Relaxed structures: Rb2SeF4Br2

In Rb2SeF4Br2, one Rb atom in 8 was replaced by Cs or Ba. All runs used one cell of 36 atoms, in which the atoms and the lattice relaxed.

Rb2SeF4Br2 (I4/mmm), relaxed in PBEsol:
{"group": "I4/mmm", "cell": {"a": 7.191, "c": 8.958}, "sites": [["Br", "4e", 0, 0, 0.2914], ["F", "8i", 0, 0.2687, 0], ["Rb", "4d", 0, 0.5, 0.25], ["Se", "2a", 0, 0, 0]]}

Cs substituting for Rb in Rb2SeF4Br2 (I4/mmm), 1 in 8, relaxed in r2SCAN:
{"group": "I-42m", "cell": {"a": 10.243, "c": 18.164}, "sites": [["Br", "8i", 0.2449, 0.2449, 0.0188], ["Br", "8i", 0.2461, 0.2461, 0.729], ["Cs", "2b", 0, 0, 0.5], ["F", "8i", 0.1126, 0.1126, 0.8735], ["F", "8i", 0.1216, 0.1216, 0.3711], ["F", "16j", 0.1126, 0.3792, 0.8739], ["Rb", "2a", 0, 0, 0], ["Rb", "4c", 0, 0.5, 0], ["Rb", "4d", 0, 0.5, 0.25], ["Rb", "4e", 0, 0, 0.2508], ["Se", "8i", 0.2455, 0.2455, 0.8733]]}

Cs substituting for Rb in Rb2SeF4Br2 (I4/mmm), 1 in 8, relaxed in PBEsol:
{"group": "I-42m", "cell": {"a": 10.227, "c": 18.024}, "sites": [["Br", "8i", 0.2459, 0.2459, 0.7289], ["Br", "8i", 0.2462, 0.2462, 0.0187], ["Cs", "2b", 0, 0, 0.5], ["F", "8i", 0.1127, 0.1127, 0.874], ["F", "8i", 0.1204, 0.1204, 0.371], ["F", "16j", 0.1127, 0.3803, 0.874], ["Rb", "2a", 0, 0, 0], ["Rb", "4c", 0, 0.5, 0], ["Rb", "4d", 0, 0.5, 0.25], ["Rb", "4e", 0, 0, 0.2503], ["Se", "8i", 0.2462, 0.2462, 0.8734]]}

Ba substituting for Rb in Rb2SeF4Br2 (I4/mmm), 1 in 8, spin-polarized, relaxed in r2SCAN:
{"group": "I-42m", "cell": {"a": 10.089, "c": 17.928}, "sites": [["Ba", "2b", 0, 0, 0.5], ["Br", "8i", 0.2423, 0.2423, 0.5324], ["Br", "8i", 0.2486, 0.2486, 0.2256], ["F", "8i", 0.1049, 0.1049, 0.3807], ["F", "8i", 0.1208, 0.1208, 0.8767], ["F", "16j", 0.1138, 0.3823, 0.8758], ["Rb", "2a", 0, 0, 0], ["Rb", "4c", 0, 0.5, 0], ["Rb", "4d", 0, 0.5, 0.25], ["Rb", "4e", 0, 0, 0.2503], ["Se", "8i", 0.2482, 0.2482, 0.3766]]}

Ba substituting for Rb in Rb2SeF4Br2 (I4/mmm), 1 in 8, spin-polarized, relaxed in PBEsol:
{"group": "I-42m", "cell": {"a": 10.115, "c": 17.576}, "sites": [["Ba", "2b", 0, 0, 0.5], ["Br", "8i", 0.2386, 0.2386, 0.5341], ["Br", "8i", 0.2488, 0.2488, 0.2235], ["F", "8i", 0.1046, 0.1046, 0.3799], ["F", "8i", 0.1216, 0.1216, 0.878], ["F", "16j", 0.1144, 0.3831, 0.376], ["Rb", "2a", 0, 0, 0], ["Rb", "4c", 0, 0.5, 0], ["Rb", "4d", 0, 0.5, 0.25], ["Rb", "4e", 0, 0, 0.248], ["Se", "8i", 0.2462, 0.2462, 0.3767]]}
